Relaxed structures: P-6m2 WN(10-10) on Fm-3m TiN(100)

10 cells of WN(10-10) on 9 of TiN(100), with [1-21-9] along [011]; the film is strained by −0.2% and −1.7% in the plane and +1.1% along its normal. The learned potential PET-MAD placed the film on the substrate, for up to three pairs of terminations. DFT then relaxed up to 6 Å on each side of the interface, with the rest of the substrate held and the rest of the film rigid, and the same atoms of each slab alone.

The interface (104 N, 54 Ti and 50 W atoms), relaxed in r2SCAN+rVV10:
208
Lattice="8.9787 0 0 0 8.9787 0 0 0 38.4" pbc="T T F"
N 0.001 0 7.45
N 2.994 0 7.45
N 5.987 0 7.45
N 0.001 2.993 7.45
N 2.994 2.993 7.45
N 5.987 2.993 7.45
N 0.001 5.985 7.45
N 2.994 5.985 7.45
N 5.987 5.985 7.45
Ti 1.496 1.494 7.632
Ti 4.489 1.494 7.632
Ti 7.482 1.494 7.632
Ti 1.496 4.487 7.632
Ti 4.489 4.487 7.632
Ti 7.482 4.487 7.632
Ti 1.496 7.48 7.632
Ti 4.489 7.48 7.632
Ti 7.482 7.48 7.632
N 1.496 1.495 9.613
N 4.489 1.495 9.613
N 7.482 1.495 9.613
Ti 2.991 2.991 9.633
Ti 5.984 2.991 9.633
Ti 8.976 2.991 9.633
N 1.496 4.488 9.613
N 4.489 4.488 9.613
N 7.482 4.488 9.613
Ti 2.991 5.984 9.633
Ti 5.984 5.984 9.633
Ti 8.976 5.984 9.633
N 1.496 7.481 9.613
N 4.489 7.481 9.613
N 7.482 7.481 9.613
Ti 2.991 8.977 9.633
Ti 5.984 8.977 9.633
Ti 8.976 8.977 9.633
Ti 1.494 1.496 11.713
Ti 4.487 1.496 11.713
Ti 7.48 1.496 11.713
N -0.001 2.992 11.743
N 2.992 2.992 11.743
N 5.985 2.992 11.743
Ti 1.494 4.489 11.713
Ti 4.487 4.489 11.713
Ti 7.48 4.489 11.713
N -0.001 5.984 11.743
N 2.992 5.984 11.743
N 5.985 5.984 11.743
Ti 1.494 7.482 11.713
Ti 4.487 7.482 11.713
Ti 7.48 7.482 11.713
N -0.001 8.977 11.743
N 2.992 8.977 11.743
N 5.985 8.977 11.743
Ti 6.005 0.022 13.84
Ti 8.961 0.027 13.82
N 1.503 1.497 13.835
N 4.478 1.499 13.839
N 7.481 1.5 13.829
Ti 8.954 2.973 13.82
N 1.487 4.483 13.822
N 4.489 4.483 13.825
N 7.477 4.498 13.819
Ti 2.999 5.986 13.816
N 1.492 7.493 13.822
N 4.495 7.493 13.823
N 7.484 7.482 13.822
Ti 2.985 3.018 13.87
Ti 5.998 2.979 13.85
Ti 0.023 5.986 13.87
Ti 5.949 5.996 13.874
Ti 3.005 8.952 13.873
Ti 7.474 4.43 15.949
Ti 1.499 4.471 15.948
N 2.984 5.983 15.944
Ti 4.474 7.485 15.943
N 0.022 0.001 15.983
N 3.003 0.015 16.006
N 5.989 0.014 16.009
Ti 1.437 1.492 15.998
Ti 4.525 1.495 15.999
Ti 7.5 1.512 15.982
N 2.979 2.973 16.008
N 5.96 3.009 16.017
N 8.976 3.001 15.956
Ti 4.43 4.515 15.961
N 5.996 5.997 15.99
N 8.967 5.995 15.96
Ti 1.545 7.474 15.96
Ti 7.509 7.585 15.957
Ti 0.029 5.978 17.945
N 1.492 1.496 18.02
N 7.5 1.515 17.992
N 1.446 4.459 18.004
N 4.454 4.525 17.983
N 7.437 4.511 17.961
Ti 5.935 6.047 18.011
N 1.54 7.437 17.989
N 4.506 7.492 17.996
N 7.533 7.526 17.965
N 4.503 1.505 18.061
Ti 2.867 2.994 18.122
Ti 3.095 8.876 18.119
Ti 5.915 3.084 18.205
Ti 6.134 0.071 18.328
Ti 0.121 0.003 18.484
Ti 8.8 3.03 18.597
Ti 2.991 5.914 18.606
N 6.202 0.756 20.328
N 8.934 1.73 20.329
N 2.695 2.656 20.316
N 5.414 3.472 20.313
N 4.393 6.164 20.328
N 3.499 8.912 20.313
N 8.19 4.328 20.375
N 1.828 5.431 20.376
N 0.749 8.097 20.357
N 7.1 7.05 20.468
W 4.444 1.723 21.131
W 7.169 2.627 21.123
W 3.558 4.426 21.121
W 6.251 5.295 21.144
W 8.92 6.215 21.129
W 2.651 7.14 21.145
W 7.993 8.894 21.142
W 1.746 0.82 21.156
W 0.907 3.504 21.181
W 5.326 7.985 21.15
N 0.381 0.38 22.813
N 3.118 1.284 22.791
N 5.791 2.156 22.789
N 8.498 3.056 22.822
N 2.274 3.981 22.821
N 4.906 4.856 22.788
N 7.61 5.738 22.831
N 1.29 6.673 22.799
N 3.96 7.549 22.814
N 6.669 8.447 22.837
W 4.887 0.372 23.576
W 7.579 1.272 23.61
W 1.308 2.164 23.595
W 4.023 3.045 23.61
W 6.7 3.966 23.601
W 0.437 4.863 23.607
W 3.107 5.761 23.614
W 5.79 6.652 23.601
W 8.48 7.549 23.619
W 2.18 8.478 23.617
N 6.244 0.82 25.265
N 8.938 1.718 25.265
N 2.653 2.616 25.265
N 5.346 3.514 25.265
N 8.04 4.412 25.265
N 1.755 5.31 25.265
N 4.449 6.208 25.265
N 7.142 7.105 25.265
N 0.857 8.003 25.265
N 3.551 8.901 25.265
W 1.759 0.823 26.1
W 4.452 1.721 26.1
W 7.146 2.619 26.1
W 0.861 3.516 26.1
W 3.554 4.414 26.1
W 6.248 5.312 26.1
W 8.942 6.21 26.1
W 2.657 7.108 26.1
W 5.35 8.006 26.1
W 8.044 8.904 26.1
N 0.414 0.376 27.746
N 3.108 1.274 27.746
N 5.802 2.172 27.746
N 8.495 3.07 27.746
N 2.21 3.968 27.746
N 4.904 4.865 27.746
N 7.597 5.763 27.746
N 1.312 6.661 27.746
N 4.006 7.559 27.746
N 6.7 8.457 27.746
W 4.908 0.377 28.598
W 7.601 1.275 28.598
W 1.316 2.173 28.598
W 4.01 3.071 28.598
W 6.703 3.969 28.598
W 0.418 4.866 28.598
W 3.112 5.764 28.598
W 5.806 6.662 28.598
W 8.499 7.56 28.598
W 2.214 8.458 28.598
N 6.25 0.825 30.26
N 8.944 1.723 30.26
N 2.659 2.621 30.26
N 5.352 3.519 30.26
N 8.046 4.417 30.26
N 1.761 5.315 30.26
N 4.454 6.213 30.26
N 7.148 7.11 30.26
N 0.863 8.008 30.26
N 3.556 8.906 30.26
W 1.76 0.824 30.988
W 4.453 1.722 30.988
W 7.147 2.62 30.988
W 0.862 3.518 30.988
W 3.556 4.416 30.988
W 6.249 5.314 30.988
W 8.943 6.211 30.988
W 2.658 7.109 30.988
W 5.351 8.007 30.988
W 8.045 8.905 30.988

The strained slab of P-6m2 WN(10-10) alone (50 N and 50 W atoms), relaxed in r2SCAN+rVV10:
100
Lattice="8.9787 0 0 0 8.9787 0 0 0 24" pbc="T T F"
N 3.431 0.165 6.694
N 6.124 1.063 6.694
N 8.818 1.961 6.694
N 2.533 2.858 6.694
N 5.226 3.756 6.694
N 7.92 4.654 6.694
N 1.635 5.552 6.694
N 4.329 6.45 6.694
N 7.022 7.348 6.694
N 0.737 8.246 6.694
W 7.92 0.165 7.413
W 1.635 1.063 7.413
W 4.329 1.961 7.413
W 7.022 2.859 7.413
W 0.737 3.757 7.413
W 3.431 4.654 7.413
W 6.124 5.552 7.413
W 8.818 6.45 7.413
W 2.533 7.348 7.413
W 5.226 8.246 7.413
N 0.289 0.614 9.09
N 2.982 1.512 9.089
N 5.676 2.41 9.089
N 8.37 3.308 9.09
N 2.084 4.206 9.09
N 4.778 5.104 9.09
N 7.472 6.001 9.089
N 1.187 6.899 9.089
N 3.88 7.797 9.09
N 6.574 8.695 9.09
W 4.777 0.614 9.875
W 7.471 1.512 9.875
W 1.186 2.409 9.875
W 3.879 3.307 9.875
W 6.573 4.205 9.875
W 0.288 5.103 9.875
W 2.982 6.001 9.875
W 5.675 6.899 9.875
W 8.369 7.797 9.875
W 2.084 8.695 9.875
N 3.429 0.164 11.542
N 6.123 1.062 11.542
N 8.816 1.96 11.542
N 2.531 2.857 11.542
N 5.225 3.755 11.542
N 7.919 4.653 11.542
N 1.633 5.551 11.542
N 4.327 6.449 11.542
N 7.021 7.347 11.542
N 0.736 8.245 11.542
W 7.922 0.166 12.377
W 1.637 1.064 12.377
W 4.331 1.962 12.377
W 7.025 2.86 12.377
W 0.74 3.758 12.377
W 3.433 4.655 12.377
W 6.127 5.553 12.377
W 8.82 6.451 12.377
W 2.535 7.349 12.377
W 5.229 8.247 12.377
N 0.293 0.617 14.022
N 2.987 1.515 14.022
N 5.68 2.413 14.022
N 8.374 3.311 14.022
N 2.089 4.209 14.022
N 4.782 5.107 14.022
N 7.476 6.005 14.022
N 1.191 6.902 14.022
N 3.885 7.8 14.022
N 6.578 8.698 14.022
W 4.786 0.618 14.874
W 7.48 1.516 14.874
W 1.195 2.414 14.874
W 3.889 3.312 14.874
W 6.582 4.21 14.874
W 0.297 5.108 14.874
W 2.991 6.006 14.874
W 5.684 6.903 14.874
W 8.378 7.801 14.874
W 2.093 8.699 14.874
N 3.435 0.169 16.536
N 6.129 1.067 16.536
N 8.822 1.964 16.536
N 2.537 2.862 16.536
N 5.231 3.76 16.536
N 7.924 4.658 16.536
N 1.639 5.556 16.536
N 4.333 6.454 16.536
N 7.026 7.352 16.536
N 0.741 8.25 16.536
W 7.923 0.168 17.265
W 1.638 1.065 17.265
W 4.332 1.963 17.265
W 7.026 2.861 17.265
W 0.741 3.759 17.265
W 3.434 4.657 17.265
W 6.128 5.555 17.265
W 8.821 6.453 17.265
W 2.536 7.351 17.265
W 5.23 8.248 17.265
